Relaxed structures from a DFT study of the etch step (*O)3SiF + Cl2(g) → (*O)2SiClF + *OCl (Cl2 breaking the Si-O back bond) on amorphous SiO2 with 4.1 OH per nm²

They can include metastable forms, forms that only their symmetry keeps from distorting, and reference structures, such as a clean host or a free molecule. Many lattices were held, and may come from another functional. Learned potentials proposed many of the starting structures, and made any amorphous part.

A slab (2 Cl, 1 F, 11 H, 59 O and 29 Si atoms), relaxed in r2SCAN+rVV10 with the first 34 atoms held:
102
Lattice="12.0481 0 0 -0.1842 12.0409 0 0 0 27.5" pbc="T T F"
H 6.495 8.504 6
H 1.397 2.37 6.221
H 5.891 4.253 6.189
H 11.44 11.547 6.235
O 0.269 11.591 6.618
O 0.771 2.226 6.933
O 8.161 3.645 7.092
H 10.633 4.226 7.212
Si 6.606 3.958 7.436
Si 6.571 8.685 7.449
Si 0.771 0.764 7.654
O 7.192 10.182 7.743
H 2.94 4.14 7.884
Si 9.444 3.98 8.027
O 5.941 2.668 8.148
O 7.549 7.546 8.092
O 5.076 8.57 8.086
O 2.237 0.405 8.21
O 6.488 5.182 8.481
O 9.145 0.083 8.704
O 11.695 0.874 8.784
O 9.067 5.368 8.81
O 3.884 10.753 8.875
O 9.703 2.679 8.951
Si 7.654 6.183 8.968
Si 7.948 10.878 9
Si 3.326 0.06 9.347
Si 10.2 1.178 9.301
Si 4.285 9.267 9.312
O 8.806 9.659 9.647
O 2.968 8.441 9.835
O 6.863 11.426 10.101
O 5.329 9.28 10.562
O 2.308 11.819 10.685
Si 3.019 4.298 9.325
O 3.033 5.894 9.45
O 4.472 1.16 9.657
Si 5.36 2.513 9.662
O 4.382 3.743 9.992
O 1.801 3.604 10.14
O 7.308 6.46 10.517
Si 2.861 7.018 10.565
O 6.536 2.611 10.783
O 10.345 1.105 10.904
Si 9.177 9.479 11.224
O 1.409 6.785 11.253
O 11.727 3.296 11.531
O 10.647 10.039 11.517
O 4.135 7.03 11.581
Si 1.297 3.318 11.656
O 9.003 7.968 11.743
Si 7.085 11.501 11.707
O 9.028 3.184 11.761
Si 10.448 2.386 11.904
Si 4.977 8.393 11.921
Si 7.598 2.441 11.993
Si 7.672 7.06 11.965
Si 1.999 0.288 12.136
O 7.958 0.864 12.064
O 8.136 10.348 12.113
O 1.953 1.923 12.196
O 0.312 11.817 12.37
O 6.41 7.943 12.528
O 1.704 4.579 12.629
Si 1.175 6.124 12.718
O 5.83 11.347 12.714
Si 11.394 10.623 12.825
O 3.998 9.25 12.877
O 8.001 5.907 13.025
O 11.711 6.125 13.313
O 2.742 11.61 13.258
O 10.74 1.863 13.395
O 0.189 9.361 13.381
O 7.05 2.793 13.477
O 1.934 7.193 13.696
O 10.333 11.282 13.893
Si 3.362 10.278 13.962
H 7.882 10.236 14.252
Si 1.13 8.466 14.357
Si 5.933 11.318 14.372
Si 10.286 0.765 14.474
Si 8.482 5.724 14.568
O 9.079 4.224 14.733
Si 7.354 1.915 14.824
O 6.211 0.784 14.923
O 8.754 1.092 14.864
Si 11.27 6.472 14.864
O 9.693 6.789 14.882
O 2.265 9.491 14.875
O 7.141 10.36 14.857
O 4.545 10.733 14.946
Cl 3.363 3.328 15.338
H 9.847 4.173 15.323
O 0.094 7.755 15.394
Cl 1.575 2.448 15.526
O 7.25 5.964 15.582
H 6.82 6.823 15.59
O 11.26 1.013 15.753
H 0.255 4.657 15.8
O 11.489 5.173 15.824
F 7.184 2.813 16.097
H 11.2 0.44 16.52

A slab (2 Cl, 1 F, 11 H, 59 O and 29 Si atoms), relaxed in r2SCAN+rVV10 with the first 34 atoms held:
102
Lattice="12.0481 0 0 -0.1842 12.0409 0 0 0 27.5" pbc="T T F"
H 6.495 8.504 6
H 1.397 2.37 6.221
H 5.891 4.253 6.189
H 11.44 11.547 6.235
O 0.269 11.591 6.618
O 0.771 2.226 6.933
O 8.161 3.645 7.092
H 10.633 4.226 7.212
Si 6.606 3.958 7.436
Si 6.571 8.685 7.449
Si 0.771 0.764 7.654
O 7.192 10.182 7.743
H 2.94 4.14 7.884
Si 9.444 3.98 8.027
O 5.941 2.668 8.148
O 7.549 7.546 8.092
O 5.076 8.57 8.086
O 2.237 0.405 8.21
O 6.488 5.182 8.481
O 9.145 0.083 8.704
O 11.695 0.874 8.784
O 9.067 5.368 8.81
O 3.884 10.753 8.875
O 9.703 2.679 8.951
Si 7.654 6.183 8.968
Si 7.948 10.878 9
Si 3.326 0.06 9.347
Si 10.2 1.178 9.301
Si 4.285 9.267 9.312
O 8.806 9.659 9.647
O 2.968 8.441 9.835
O 6.863 11.426 10.101
O 5.329 9.28 10.562
O 2.308 11.819 10.685
Si 3.037 4.288 9.327
O 3.008 5.885 9.449
Si 5.371 2.509 9.647
O 4.466 1.164 9.667
O 4.405 3.748 9.999
O 1.837 3.564 10.142
O 7.341 6.441 10.522
O 6.637 2.587 10.637
Si 2.843 7.013 10.56
O 10.3 1.061 10.908
Si 9.208 9.502 11.213
O 1.395 6.779 11.261
O 11.745 3.244 11.465
O 10.697 10.025 11.484
Si 1.307 3.29 11.647
O 4.125 7.01 11.565
Si 7.101 11.531 11.739
O 9.071 3.164 11.775
O 8.993 8.008 11.761
Si 10.471 2.351 11.894
Si 4.969 8.369 11.9
Si 7.572 2.538 11.961
Si 7.688 7.053 11.963
O 8.236 10.445 12.101
Si 2.038 0.276 12.15
O 7.783 0.946 12.2
O 1.969 1.909 12.229
O 0.368 11.77 12.397
O 6.406 7.926 12.48
O 1.678 4.557 12.626
Si 1.155 6.104 12.723
Si 11.425 10.585 12.813
O 3.984 9.225 12.856
O 5.952 11.2 12.856
O 8.032 5.947 13.06
O 6.921 3.315 13.205
O 11.693 6.113 13.328
O 2.804 11.61 13.267
O 10.854 1.833 13.365
O 0.172 9.295 13.37
O 1.934 7.156 13.704
O 10.398 11.271 13.895
Si 3.366 10.245 13.957
H 7.677 9.354 14.055
Si 1.124 8.426 14.357
Si 10.426 0.759 14.48
Si 6.066 10.789 14.452
Cl 6.003 2.572 14.657
Si 8.316 5.949 14.668
O 6.949 9.447 14.682
O 8.923 1.257 14.848
Si 11.221 6.479 14.869
O 9.667 6.866 14.875
O 2.236 9.487 14.854
O 4.559 10.598 14.974
O 8.607 4.444 15.198
H 6.847 7.515 15.303
O 0.103 7.72 15.409
O 6.701 11.903 15.425
O 7.079 6.59 15.474
Si 7.517 1.3 15.576
H 9.431 4.352 15.696
O 11.3 0.927 15.827
O 11.35 5.178 15.839
H 12.004 0.307 16.026
H 0.158 4.807 16.064
Cl 4.746 1.838 16.416
F 7.696 1.834 17.028

A slab (2 Cl, 1 F, 11 H, 59 O and 29 Si atoms), relaxed in r2SCAN+rVV10 with the first 34 atoms held:
102
Lattice="12.0481 0 0 -0.1842 12.0409 0 0 0 27.5" pbc="T T F"
H 6.495 8.504 6
H 1.397 2.37 6.221
H 5.891 4.253 6.189
H 11.44 11.547 6.235
O 0.269 11.591 6.618
O 0.771 2.226 6.933
O 8.161 3.645 7.092
H 10.633 4.226 7.212
Si 6.606 3.958 7.436
Si 6.571 8.685 7.449
Si 0.771 0.764 7.654
O 7.192 10.182 7.743
H 2.94 4.14 7.884
Si 9.444 3.98 8.027
O 5.941 2.668 8.148
O 7.549 7.546 8.092
O 5.076 8.57 8.086
O 2.237 0.405 8.21
O 6.488 5.182 8.481
O 9.145 0.083 8.704
O 11.695 0.874 8.784
O 9.067 5.368 8.81
O 3.884 10.753 8.875
O 9.703 2.679 8.951
Si 7.654 6.183 8.968
Si 7.948 10.878 9
Si 3.326 0.06 9.347
Si 10.2 1.178 9.301
Si 4.285 9.267 9.312
O 8.806 9.659 9.647
O 2.968 8.441 9.835
O 6.863 11.426 10.101
O 5.329 9.28 10.562
O 2.308 11.819 10.685
Si 2.934 4.265 9.359
O 2.952 5.864 9.497
Si 5.34 2.52 9.63
O 4.486 1.145 9.665
O 4.305 3.694 10.009
O 1.695 3.592 10.2
O 6.67 2.676 10.535
O 7.375 6.47 10.526
Si 2.855 7.022 10.59
O 10.218 1.047 10.909
Si 9.301 9.548 11.19
O 1.448 6.806 11.365
O 10.867 9.859 11.378
O 4.155 7.03 11.568
Si 1.249 3.257 11.74
Si 7.169 11.53 11.719
O 11.684 3.054 11.808
O 8.976 8.097 11.795
Si 7.447 2.558 11.94
Si 4.993 8.391 11.911
O 8.982 3.1 11.984
Si 7.706 7.103 11.967
O 8.507 10.683 12.026
Si 10.339 2.181 12.071
Si 2.071 0.288 12.154
O 7.559 0.988 12.243
O 2.028 1.913 12.246
O 0.381 11.786 12.309
O 6.417 7.938 12.504
O 1.637 4.537 12.689
Si 11.681 10.403 12.66
Si 1.213 6.105 12.811
O 6.096 10.947 12.79
O 6.384 3.353 12.912
O 4.025 9.236 12.893
O 0.681 9.234 13.035
O 8.083 5.99 13.053
O 2.846 11.635 13.27
O 11.742 6.217 13.385
O 10.406 1.434 13.496
O 2.061 7.058 13.849
O 10.718 10.834 13.906
Si 3.489 10.317 13.974
Si 1.348 8.466 14.305
Si 6.249 10.77 14.413
Si 10.856 0.302 14.55
Cl 6.399 2.975 14.556
Si 8.454 6.023 14.639
O 9.704 7.09 14.835
H 7.932 9.333 14.754
Si 11.268 6.728 14.876
O 6.973 9.379 14.857
O 2.408 9.524 14.913
O 4.719 10.746 14.934
O 8.963 4.547 15.049
O 0.26 0.751 15.12
O 7.075 11.99 15.076
O 0.135 8.022 15.294
H 6.839 7.385 15.366
O 7.201 6.504 15.53
H 9.698 4.501 15.672
O 9.792 0.252 15.768
H 0.609 0.296 15.89
O 11.446 5.545 15.986
Si 8.281 0.216 16.291
H 0.278 5.319 16.296
Cl 7.801 1.918 17.258
F 7.986 11.082 17.339

A slab (2 Cl, 1 F, 11 H, 59 O and 29 Si atoms), relaxed in r2SCAN+rVV10 with the first 34 atoms held:
102
Lattice="12.0481 0 0 -0.1842 12.0409 0 0 0 27.5" pbc="T T F"
H 6.495 8.504 6
H 1.397 2.37 6.221
H 5.891 4.253 6.189
H 11.44 11.547 6.235
O 0.269 11.591 6.618
O 0.771 2.226 6.933
O 8.161 3.645 7.092
H 10.633 4.226 7.212
Si 6.606 3.958 7.436
Si 6.571 8.685 7.449
Si 0.771 0.764 7.654
O 7.192 10.182 7.743
H 2.94 4.14 7.884
Si 9.444 3.98 8.027
O 5.941 2.668 8.148
O 7.549 7.546 8.092
O 5.076 8.57 8.086
O 2.237 0.405 8.21
O 6.488 5.182 8.481
O 9.145 0.083 8.704
O 11.695 0.874 8.784
O 9.067 5.368 8.81
O 3.884 10.753 8.875
O 9.703 2.679 8.951
Si 7.654 6.183 8.968
Si 7.948 10.878 9
Si 3.326 0.06 9.347
Si 10.2 1.178 9.301
Si 4.285 9.267 9.312
O 8.806 9.659 9.647
O 2.968 8.441 9.835
O 6.863 11.426 10.101
O 5.329 9.28 10.562
O 2.308 11.819 10.685
Si 3.014 4.295 9.329
O 2.997 5.89 9.463
O 4.472 1.166 9.662
Si 5.362 2.519 9.669
O 4.39 3.756 9.988
O 1.815 3.57 10.147
O 7.311 6.425 10.53
Si 2.844 7.021 10.577
O 6.524 2.62 10.819
O 10.332 1.082 10.903
Si 9.203 9.472 11.213
O 1.401 6.798 11.283
O 11.733 3.26 11.529
O 10.688 9.996 11.497
O 4.136 7.024 11.573
Si 1.301 3.308 11.665
O 9.001 7.96 11.709
Si 7.105 11.482 11.703
O 9.044 3.178 11.754
Si 10.454 2.359 11.904
Si 4.96 8.396 11.911
Si 7.615 2.439 12.004
Si 7.656 7.081 11.958
Si 2.01 0.28 12.144
O 7.94 0.858 12.082
O 8.187 10.364 12.105
O 1.955 1.915 12.228
O 0.33 11.789 12.375
O 6.409 7.994 12.495
O 1.68 4.577 12.626
O 5.856 11.288 12.712
Si 1.164 6.125 12.751
Si 11.432 10.569 12.813
O 3.969 9.25 12.855
O 7.951 6.022 13.133
O 11.702 6.155 13.344
O 2.766 11.618 13.268
O 10.711 1.833 13.399
O 0.236 9.316 13.362
O 7.179 2.781 13.538
O 1.964 7.169 13.72
O 10.359 11.221 13.871
Si 3.358 10.266 13.961
Si 1.162 8.441 14.379
H 7.998 10.311 14.426
Si 5.952 11.232 14.36
Si 10.358 0.689 14.481
Cl 4.117 3.597 14.687
Si 8.259 6.387 14.701
O 9.692 7.152 14.745
Si 7.421 1.805 14.819
O 7.131 10.22 14.845
O 6.271 0.697 14.911
O 8.821 1.005 14.907
Si 11.197 6.57 14.865
O 2.277 9.49 14.888
O 4.566 10.679 14.94
Cl 5.107 5.31 14.975
H 6.999 8.229 15.155
O 7.09 7.284 15.361
O 0.135 7.753 15.425
O 8.484 5.034 15.563
O 11.351 0.756 15.749
H 7.741 4.478 15.823
O 11.259 5.291 15.849
H 10.382 4.924 16.038
F 7.282 2.72 16.104
H 11.446 1.583 16.227

A slab (2 Cl, 1 F, 11 H, 59 O and 29 Si atoms), relaxed in r2SCAN+rVV10 with the first 34 atoms held:
102
Lattice="12.0481 0 0 -0.1842 12.0409 0 0 0 27.5" pbc="T T F"
H 6.495 8.504 6
H 1.397 2.37 6.221
H 5.891 4.253 6.189
H 11.44 11.547 6.235
O 0.269 11.591 6.618
O 0.771 2.226 6.933
O 8.161 3.645 7.092
H 10.633 4.226 7.212
Si 6.606 3.958 7.436
Si 6.571 8.685 7.449
Si 0.771 0.764 7.654
O 7.192 10.182 7.743
H 2.94 4.14 7.884
Si 9.444 3.98 8.027
O 5.941 2.668 8.148
O 7.549 7.546 8.092
O 5.076 8.57 8.086
O 2.237 0.405 8.21
O 6.488 5.182 8.481
O 9.145 0.083 8.704
O 11.695 0.874 8.784
O 9.067 5.368 8.81
O 3.884 10.753 8.875
O 9.703 2.679 8.951
Si 7.654 6.183 8.968
Si 7.948 10.878 9
Si 3.326 0.06 9.347
Si 10.2 1.178 9.301
Si 4.285 9.267 9.312
O 8.806 9.659 9.647
O 2.968 8.441 9.835
O 6.863 11.426 10.101
O 5.329 9.28 10.562
O 2.308 11.819 10.685
Si 3.028 4.299 9.334
O 3.037 5.893 9.469
O 4.474 1.162 9.66
Si 5.377 2.502 9.669
O 4.408 3.748 9.992
O 1.833 3.594 10.169
O 7.306 6.418 10.532
Si 2.847 7.024 10.58
O 6.538 2.59 10.82
O 10.329 1.072 10.901
Si 9.197 9.46 11.214
O 1.403 6.775 11.272
O 11.726 3.251 11.5
O 10.683 9.983 11.496
O 4.126 7.051 11.586
O 9.046 3.175 11.736
Si 1.29 3.311 11.674
O 8.994 7.948 11.706
Si 7.106 11.476 11.705
Si 10.453 2.353 11.894
Si 4.959 8.413 11.919
Si 7.631 2.425 12.012
Si 7.645 7.075 11.964
Si 2.002 0.282 12.141
O 7.956 0.844 12.089
O 8.178 10.349 12.107
O 1.943 1.916 12.224
O 0.318 11.794 12.352
O 6.407 8.002 12.494
Cl 4.74 4.277 12.746
O 1.619 4.57 12.662
Si 1.14 6.13 12.749
O 5.854 11.301 12.714
Si 11.436 10.566 12.802
O 3.973 9.271 12.862
O 7.921 6.028 13.153
O 11.673 6.197 13.325
O 0.257 9.325 13.346
O 2.745 11.62 13.274
O 10.706 1.836 13.392
O 7.245 2.762 13.562
O 1.953 7.167 13.715
O 10.368 11.214 13.866
Si 3.354 10.278 13.969
Si 1.162 8.445 14.375
H 7.985 10.292 14.397
Si 5.953 11.24 14.362
Si 10.391 0.683 14.478
Cl 4.771 4.794 14.668
Si 8.229 6.418 14.72
O 9.67 7.175 14.744
Si 7.469 1.788 14.844
O 7.128 10.221 14.839
O 6.299 0.7 14.922
O 8.862 0.981 14.945
Si 11.173 6.594 14.851
O 2.282 9.486 14.895
O 4.56 10.705 14.944
H 7.002 8.27 15.183
O 7.081 7.324 15.384
O 0.122 7.768 15.415
O 8.461 5.066 15.583
O 11.427 0.759 15.71
H 7.736 4.478 15.82
O 11.242 5.305 15.822
H 10.364 4.942 16.018
H 11.606 1.608 16.121
F 7.326 2.708 16.125

A slab (2 Cl, 1 F, 11 H, 59 O and 29 Si atoms), relaxed in r2SCAN+rVV10 with the first 34 atoms held:
102
Lattice="12.0481 0 0 -0.1842 12.0409 0 0 0 27.5" pbc="T T F"
H 6.495 8.504 6
H 1.397 2.37 6.221
H 5.891 4.253 6.189
H 11.44 11.547 6.235
O 0.269 11.591 6.618
O 0.771 2.226 6.933
O 8.161 3.645 7.092
H 10.633 4.226 7.212
Si 6.606 3.958 7.436
Si 6.571 8.685 7.449
Si 0.771 0.764 7.654
O 7.192 10.182 7.743
H 2.94 4.14 7.884
Si 9.444 3.98 8.027
O 5.941 2.668 8.148
O 7.549 7.546 8.092
O 5.076 8.57 8.086
O 2.237 0.405 8.21
O 6.488 5.182 8.481
O 9.145 0.083 8.704
O 11.695 0.874 8.784
O 9.067 5.368 8.81
O 3.884 10.753 8.875
O 9.703 2.679 8.951
Si 7.654 6.183 8.968
Si 7.948 10.878 9
Si 3.326 0.06 9.347
Si 10.2 1.178 9.301
Si 4.285 9.267 9.312
O 8.806 9.659 9.647
O 2.968 8.441 9.835
O 6.863 11.426 10.101
O 5.329 9.28 10.562
O 2.308 11.819 10.685
Si 3.016 4.295 9.33
O 3.008 5.891 9.459
O 4.474 1.164 9.662
Si 5.364 2.517 9.67
O 4.39 3.753 9.99
O 1.815 3.578 10.152
O 7.31 6.424 10.53
Si 2.848 7.019 10.575
O 6.524 2.617 10.824
O 10.335 1.086 10.903
Si 9.205 9.466 11.211
O 1.407 6.784 11.281
O 11.734 3.265 11.537
O 10.693 9.983 11.485
O 4.139 7.025 11.573
Si 1.304 3.307 11.67
O 9 7.955 11.709
Si 7.107 11.478 11.703
O 9.045 3.174 11.765
Si 10.459 2.357 11.91
Si 4.96 8.399 11.911
Si 7.617 2.435 12.009
Si 7.652 7.082 11.959
Si 2.009 0.277 12.144
O 7.943 0.854 12.086
O 8.189 10.36 12.103
O 1.952 1.911 12.223
O 0.33 11.783 12.371
O 6.41 8.003 12.492
O 1.698 4.569 12.638
O 5.857 11.289 12.713
Si 1.173 6.117 12.752
Si 11.433 10.559 12.803
O 3.967 9.251 12.854
O 7.932 6.027 13.14
O 11.71 6.144 13.342
O 2.764 11.615 13.269
O 10.719 1.825 13.402
O 0.238 9.309 13.357
O 7.175 2.771 13.547
O 1.97 7.167 13.717
O 10.346 11.208 13.846
Si 3.358 10.265 13.962
Si 1.163 8.437 14.376
H 7.998 10.3 14.397
Si 5.956 11.228 14.36
Si 10.375 0.671 14.478
Si 8.249 6.408 14.706
O 9.698 7.143 14.735
Si 7.441 1.79 14.822
O 7.142 10.224 14.84
O 6.283 0.691 14.919
O 8.841 1 14.916
Si 11.199 6.559 14.86
O 2.277 9.487 14.889
O 4.569 10.677 14.939
H 7.016 8.258 15.171
O 7.103 7.314 15.373
O 0.138 7.744 15.42
O 8.454 5.045 15.558
O 11.394 0.686 15.721
H 7.708 4.494 15.812
O 11.271 5.284 15.846
H 10.408 4.888 16.043
F 7.293 2.708 16.111
H 11.518 1.476 16.255
Cl 9.775 2.962 17.786
Cl 11.674 2.82 18.362

A slab (2 Cl, 1 F, 11 H, 59 O and 29 Si atoms), relaxed in r2SCAN+rVV10 with the first 34 atoms held:
102
Lattice="12.0481 0 0 -0.1842 12.0409 0 0 0 27.5" pbc="T T F"
H 6.495 8.504 6
H 1.397 2.37 6.221
H 5.891 4.253 6.189
H 11.44 11.547 6.235
O 0.269 11.591 6.618
O 0.771 2.226 6.933
O 8.161 3.645 7.092
H 10.633 4.226 7.212
Si 6.606 3.958 7.436
Si 6.571 8.685 7.449
Si 0.771 0.764 7.654
O 7.192 10.182 7.743
H 2.94 4.14 7.884
Si 9.444 3.98 8.027
O 5.941 2.668 8.148
O 7.549 7.546 8.092
O 5.076 8.57 8.086
O 2.237 0.405 8.21
O 6.488 5.182 8.481
O 9.145 0.083 8.704
O 11.695 0.874 8.784
O 9.067 5.368 8.81
O 3.884 10.753 8.875
O 9.703 2.679 8.951
Si 7.654 6.183 8.968
Si 7.948 10.878 9
Si 3.326 0.06 9.347
Si 10.2 1.178 9.301
Si 4.285 9.267 9.312
O 8.806 9.659 9.647
O 2.968 8.441 9.835
O 6.863 11.426 10.101
O 5.329 9.28 10.562
O 2.308 11.819 10.685
Si 3.016 4.296 9.329
O 3.005 5.892 9.459
O 4.472 1.165 9.662
Si 5.363 2.517 9.669
O 4.389 3.754 9.989
O 1.814 3.579 10.15
O 7.31 6.424 10.53
Si 2.849 7.02 10.575
O 6.525 2.618 10.818
O 10.335 1.09 10.904
Si 9.202 9.466 11.213
O 1.409 6.788 11.283
O 11.733 3.273 11.532
O 10.69 9.987 11.487
O 4.138 7.025 11.574
Si 1.303 3.309 11.667
O 8.999 7.955 11.711
Si 7.106 11.477 11.705
O 9.041 3.178 11.766
Si 10.457 2.365 11.907
Si 4.959 8.4 11.912
Si 7.613 2.435 12.006
Si 7.65 7.081 11.961
Si 2.009 0.28 12.143
O 7.941 0.855 12.082
O 8.189 10.361 12.104
O 1.951 1.913 12.222
O 0.33 11.786 12.364
O 6.407 8.001 12.494
O 1.698 4.57 12.637
O 5.859 11.286 12.717
Si 1.174 6.117 12.751
Si 11.431 10.568 12.801
O 3.961 9.251 12.851
O 7.928 6.024 13.142
O 11.709 6.14 13.337
O 2.761 11.618 13.269
O 10.723 1.839 13.4
O 0.233 9.315 13.357
O 7.159 2.772 13.538
O 1.962 7.168 13.724
O 10.354 11.227 13.847
Si 3.354 10.266 13.96
Si 1.156 8.442 14.375
Si 5.955 11.224 14.365
Si 10.367 0.688 14.473
H 8.017 10.324 14.504
Si 8.248 6.398 14.709
O 9.696 7.141 14.726
Si 7.425 1.797 14.817
O 6.277 0.688 14.922
O 8.83 1.01 14.896
Si 11.196 6.555 14.851
O 2.271 9.49 14.887
O 7.125 10.21 14.857
O 4.565 10.672 14.938
H 7.023 8.244 15.195
O 7.104 7.297 15.385
O 0.121 7.752 15.416
O 8.481 5.034 15.555
O 11.364 0.739 15.737
H 7.753 4.473 15.844
O 11.257 5.283 15.842
H 10.377 4.92 16.031
F 7.281 2.717 16.1
H 11.469 1.56 16.223
Cl 9.858 9.629 16.823
Cl 8.843 10.993 17.859

A slab (1 F, 11 H, 59 O and 29 Si atoms), relaxed in r2SCAN+rVV10 with the first 34 atoms held:
100
Lattice="12.0481 0 0 -0.1842 12.0409 0 0 0 27.5" pbc="T T F"
H 6.495 8.504 6
H 1.397 2.37 6.221
H 5.891 4.253 6.189
H 11.44 11.547 6.235
O 0.269 11.591 6.618
O 0.771 2.226 6.933
O 8.161 3.645 7.092
H 10.633 4.226 7.212
Si 6.606 3.958 7.436
Si 6.571 8.685 7.449
Si 0.771 0.764 7.654
O 7.192 10.182 7.743
H 2.94 4.14 7.884
Si 9.444 3.98 8.027
O 5.941 2.668 8.148
O 7.549 7.546 8.092
O 5.076 8.57 8.086
O 2.237 0.405 8.21
O 6.488 5.182 8.481
O 9.145 0.083 8.704
O 11.695 0.874 8.784
O 9.067 5.368 8.81
O 3.884 10.753 8.875
O 9.703 2.679 8.951
Si 7.654 6.183 8.968
Si 7.948 10.878 9
Si 3.326 0.06 9.347
Si 10.2 1.178 9.301
Si 4.285 9.267 9.312
O 8.806 9.659 9.647
O 2.968 8.441 9.835
O 6.863 11.426 10.101
O 5.329 9.28 10.562
O 2.308 11.819 10.685
Si 3.017 4.296 9.329
O 3.01 5.892 9.458
O 4.473 1.164 9.661
Si 5.363 2.517 9.668
O 4.39 3.754 9.99
O 1.816 3.579 10.15
O 7.311 6.423 10.53
Si 2.848 7.019 10.574
O 6.525 2.616 10.818
O 10.335 1.088 10.903
Si 9.201 9.467 11.214
O 1.406 6.785 11.279
O 11.733 3.271 11.53
O 10.686 9.991 11.498
O 4.137 7.026 11.574
Si 1.304 3.309 11.667
O 8.998 7.956 11.711
Si 7.105 11.481 11.703
O 9.043 3.178 11.76
Si 10.458 2.365 11.904
Si 4.96 8.399 11.912
Si 7.615 2.437 12.004
Si 7.652 7.079 11.961
Si 2.007 0.278 12.144
O 7.943 0.856 12.083
O 8.184 10.36 12.106
O 1.949 1.912 12.222
O 0.327 11.786 12.372
O 6.409 8 12.493
O 1.697 4.571 12.636
O 5.854 11.293 12.711
Si 1.173 6.119 12.75
Si 11.429 10.567 12.813
O 3.968 9.253 12.854
O 7.932 6.023 13.141
O 11.71 6.144 13.34
O 2.76 11.615 13.269
O 10.72 1.837 13.397
O 0.232 9.316 13.367
O 7.164 2.777 13.536
O 1.968 7.173 13.713
O 10.352 11.223 13.866
Si 3.357 10.266 13.962
Si 1.162 8.439 14.378
H 7.99 10.296 14.387
Si 5.953 11.232 14.359
Si 10.366 0.692 14.477
Si 8.254 6.398 14.707
O 9.697 7.147 14.728
Si 7.426 1.804 14.818
O 7.138 10.227 14.838
O 6.276 0.697 14.913
O 8.832 1.019 14.908
Si 11.198 6.561 14.857
O 2.277 9.487 14.889
O 4.567 10.68 14.939
H 7.012 8.238 15.181
O 7.103 7.294 15.38
O 0.139 7.742 15.421
O 8.483 5.037 15.557
O 11.369 0.752 15.737
H 7.755 4.476 15.846
O 11.253 5.283 15.842
H 10.372 4.921 16.026
F 7.274 2.726 16.097
H 11.542 1.595 16.162

A slab (2 Cl, 1 F, 11 H, 59 O and 29 Si atoms), relaxed in r2SCAN+rVV10 with the first 34 atoms held:
102
Lattice="12.0481 0 0 -0.1842 12.0409 0 0 0 27.5" pbc="T T F"
H 6.495 8.504 6
H 1.397 2.37 6.221
H 5.891 4.253 6.189
H 11.44 11.547 6.235
O 0.269 11.591 6.618
O 0.771 2.226 6.933
O 8.161 3.645 7.092
H 10.633 4.226 7.212
Si 6.606 3.958 7.436
Si 6.571 8.685 7.449
Si 0.771 0.764 7.654
O 7.192 10.182 7.743
H 2.94 4.14 7.884
Si 9.444 3.98 8.027
O 5.941 2.668 8.148
O 7.549 7.546 8.092
O 5.076 8.57 8.086
O 2.237 0.405 8.21
O 6.488 5.182 8.481
O 9.145 0.083 8.704
O 11.695 0.874 8.784
O 9.067 5.368 8.81
O 3.884 10.753 8.875
O 9.703 2.679 8.951
Si 7.654 6.183 8.968
Si 7.948 10.878 9
Si 3.326 0.06 9.347
Si 10.2 1.178 9.301
Si 4.285 9.267 9.312
O 8.806 9.659 9.647
O 2.968 8.441 9.835
O 6.863 11.426 10.101
O 5.329 9.28 10.562
O 2.308 11.819 10.685
Si 2.957 4.277 9.346
O 2.982 5.873 9.487
Si 5.342 2.519 9.645
O 4.481 1.151 9.659
O 4.326 3.713 10.002
O 1.728 3.577 10.168
O 7.315 6.454 10.523
Si 2.867 7.022 10.59
O 6.578 2.659 10.689
O 10.269 1.056 10.907
Si 9.243 9.494 11.205
O 1.451 6.79 11.339
O 10.785 9.872 11.427
O 4.168 7.037 11.572
O 11.698 3.135 11.73
Si 1.27 3.265 11.704
O 8.991 8.002 11.734
Si 7.138 11.515 11.713
O 9.033 3.164 11.886
Si 4.982 8.413 11.923
Si 10.384 2.242 12.009
Si 7.545 2.516 11.972
Si 7.662 7.105 11.954
Si 2.022 0.263 12.143
O 8.332 10.505 12.074
O 7.805 0.943 12.159
O 1.952 1.886 12.234
O 0.335 11.752 12.294
O 6.428 8.015 12.515
O 1.69 4.526 12.655
Si 11.618 10.395 12.7
O 5.911 11.228 12.733
Si 1.218 6.083 12.786
O 4.001 9.251 12.887
O 7.966 5.998 13.076
O 0.562 9.202 13.125
O 6.833 3.094 13.32
O 11.741 6.157 13.335
O 2.749 11.594 13.276
O 10.461 1.568 13.474
F 4.403 2.249 13.485
O 2.057 7.046 13.808
O 10.656 10.91 13.918
Si 3.405 10.284 13.983
Si 5.747 2.394 14.302
Si 1.294 8.396 14.344
Si 5.984 11.401 14.376
Si 10.802 0.377 14.507
O 6.254 0.94 14.749
Si 8.327 6.21 14.654
H 8.23 4 14.781
O 9.709 7.059 14.772
Si 11.25 6.589 14.853
O 2.363 9.457 14.923
O 4.597 10.797 14.933
O 7.193 10.575 15.036
O 0.131 0.672 15.292
O 8.61 4.733 15.281
O 0.134 7.847 15.336
H 8.004 11.058 15.266
H 7.113 7.933 15.404
O 9.498 0.244 15.549
H 0.373 1.574 15.514
O 7.156 6.971 15.459
Cl 5.438 3.574 15.889
O 11.437 5.352 15.88
H 10.641 4.812 15.977
Cl 9.127 1.696 16.328
